Relaxed structures: Pca21 CoAsS(010) on F-43m AlP(100)

1 cell of CoAsS(010) on 2 of AlP(100), with [100] along [001]; the film is strained by −1.4% and −1.5% in the plane and +0.6% along its normal. The learned potential PET-MAD placed the film on the substrate, for up to three pairs of terminations. DFT then relaxed up to 6 Å on each side of the interface, with the rest of the substrate held and the rest of the film rigid, and the same atoms of each slab alone.

The interface (14 Al, 16 As, 16 Co, 14 P and 16 S atoms), relaxed in r2SCAN+rVV10:
76
Lattice="3.8633 3.8633 0 -3.8633 3.8633 0 0 0 53.76" pbc="T T F"
P -1.929 3.616 7.34
P 1.932 4.116 7.341
Al -1.928 5.798 7.368
Al -3.862 3.863 8.748
Al 0 3.86 8.751
P 0.017 1.929 10.141
P -0.017 5.794 10.139
Al -1.929 5.796 11.516
Al 1.932 5.794 11.491
P -1.932 3.863 12.868
P 1.932 3.863 12.868
Al 0 0 14.234
Al 0 3.863 14.234
P 0 1.932 15.6
P 0 5.795 15.6
Al -1.932 1.932 16.965
Al 1.932 1.932 16.965
P -1.932 3.863 18.331
P 1.932 3.863 18.331
Al -0.001 0.01 19.717
Al -0.001 3.848 19.675
P -0.029 5.76 21.033
P 0.021 1.965 21.088
Al 1.895 5.743 22.395
Al -1.893 5.754 22.506
P -2.21 3.752 23.793
P 2.301 3.912 23.8
Al 0.06 3.656 24
S 0.582 2.19 25.717
S -0.315 5.181 25.724
Co 1.544 4.118 26.249
Co -2.238 4.215 26.214
As -1.31 2.222 26.924
As -0.318 7.08 26.925
As 0.665 4.165 28.402
As -2.266 5.094 28.399
Co -0.378 2.217 29.112
Co -0.318 6.139 29.112
S -2.266 3.255 29.734
S 2.507 4.162 29.736
S 0.571 2.232 31.169
S -0.335 5.186 31.17
Co -2.253 4.196 31.791
Co 1.563 4.151 31.791
As -1.263 2.234 32.519
As -0.338 7.021 32.52
As 0.669 4.166 33.962
As -2.269 5.091 33.961
Co -0.371 2.22 34.689
Co -0.32 6.127 34.69
S -2.269 3.255 35.311
S 2.505 4.163 35.309
S 0.571 2.232 36.752
S -0.335 5.186 36.753
Co -2.253 4.196 37.373
Co 1.563 4.151 37.373
As -1.263 2.234 38.102
As -0.338 7.021 38.102
As 0.669 4.166 39.544
As -2.269 5.091 39.544
Co -0.371 2.22 40.272
Co -0.32 6.127 40.272
S -2.269 3.255 40.893
S 2.505 4.163 40.892
S 0.581 2.233 42.334
S -0.337 5.176 42.333
Co 1.546 4.149 42.934
Co -2.252 4.214 42.935
As -1.286 2.244 43.652
As -0.348 7.044 43.651
As 0.649 4.179 45.195
As -2.281 5.114 45.199
Co -0.447 2.2 45.724
Co -0.303 6.206 45.725
S -2.252 3.19 46.434
S 2.571 4.148 46.434

The strained slab of Pca21 CoAsS(010) alone (16 As, 16 Co and 16 S atoms), relaxed in r2SCAN+rVV10:
48
Lattice="3.8633 3.8633 0 -3.8633 3.8633 0 0 0 34.56" pbc="T T F"
S 0.658 2.18 6.856
S -0.29 5.094 6.856
Co 1.511 4.117 7.577
Co -2.228 4.242 7.577
As -1.251 2.227 8.122
As -0.338 7.003 8.123
As 0.651 4.173 9.652
As -2.284 5.1 9.652
Co -0.381 2.212 10.35
Co -0.324 6.132 10.351
S -2.273 3.247 10.977
S 2.504 4.161 10.978
S 0.567 2.228 12.417
S -0.34 5.181 12.418
Co 1.558 4.147 13.039
Co -2.257 4.192 13.039
As -1.268 2.229 13.767
As -0.343 7.017 13.768
As 0.664 4.162 15.21
As -2.274 5.087 15.209
Co -0.375 2.216 15.937
Co -0.324 6.123 15.938
S -2.274 3.251 16.559
S 2.5 4.159 16.558
S 0.567 2.228 18
S -0.34 5.181 18.001
Co 1.558 4.147 18.622
Co -2.257 4.192 18.621
As -1.268 2.229 19.35
As -0.343 7.017 19.35
As 0.664 4.162 20.792
As -2.274 5.087 20.792
Co -0.375 2.216 21.52
Co -0.324 6.123 21.52
S -2.274 3.251 22.141
S 2.5 4.159 22.14
S 0.577 2.229 23.582
S -0.341 5.172 23.581
Co 1.542 4.144 24.182
Co -2.256 4.21 24.183
As -1.29 2.24 24.9
As -0.352 7.04 24.899
As 0.645 4.175 26.443
As -2.285 5.11 26.447
Co -0.451 2.196 26.973
Co -0.307 6.202 26.973
S -2.256 3.185 27.682
S 2.567 4.144 27.683

The interface (14 Al, 16 As, 16 Co, 14 P and 16 S atoms), relaxed in r2SCAN+rVV10:
76
Lattice="3.8633 3.8633 0 -3.8633 3.8633 0 0 0 56" pbc="T T F"
P -1.93 3.85 7.534
Al -3.37 3.862 9.226
Al -0.495 3.865 9.23
P 0.002 1.931 10.498
P -0.004 5.797 10.501
Al 1.932 1.963 11.881
Al 1.933 5.763 11.877
P -1.931 3.861 13.217
P 1.931 3.864 13.257
Al 0 0 14.598
Al 0 3.863 14.598
P 0 1.932 15.964
P 0 5.795 15.964
Al -1.932 1.932 17.33
Al 1.932 1.932 17.33
P -1.932 3.863 18.696
P 1.932 3.863 18.696
Al 0 0 20.062
Al 0 3.863 20.062
P -0.025 1.932 21.411
P 0.008 5.796 21.447
Al 1.897 1.92 22.758
Al -1.915 1.957 22.828
P 1.944 3.833 24.123
P -1.914 3.912 24.203
Al 0.069 3.803 25.523
Al 3.847 3.863 25.51
P -0.314 1.906 26.665
S -0.119 6.731 27.58
S 0.911 4.106 27.72
Co -1.982 2.037 28.315
Co 1.704 2.112 28.257
As -1.067 4.037 28.939
As -0.106 1.013 29.032
As 1.792 2.973 30.435
As 0.9 5.92 30.443
Co -0.103 0.131 31.174
Co -0.154 3.994 31.154
S -1.132 2.054 31.785
S -2.054 5.002 31.782
S 0.784 3.983 33.219
S -0.123 6.936 33.22
Co 1.823 2.083 33.841
Co 1.775 5.902 33.841
As -0.126 1.045 34.569
As -1.051 3.985 34.569
As 1.806 2.978 36.011
As 0.881 5.917 36.011
Co -0.107 0.151 36.739
Co -0.158 3.971 36.739
S -1.146 2.05 37.359
S -2.057 5.006 37.36
S 0.784 3.983 38.801
S -0.123 6.936 38.802
Co 1.823 2.083 39.423
Co 1.775 5.902 39.423
As -0.126 1.045 40.152
As -1.051 3.985 40.151
As 1.806 2.978 41.593
As 0.881 5.917 41.594
Co -0.107 0.151 42.322
Co -0.158 3.971 42.321
S -1.146 2.05 42.942
S -2.057 5.006 42.943
S 0.794 3.984 44.384
S -0.124 6.927 44.383
Co 1.824 2.101 44.985
Co 1.759 5.899 44.984
As -0.135 1.068 45.7
As -1.073 3.995 45.701
As 1.795 3.002 47.249
As 0.862 5.93 47.245
Co -0.09 0.23 47.774
Co -0.234 3.951 47.774
S -1.08 2.035 48.484
S -2.039 4.941 48.483
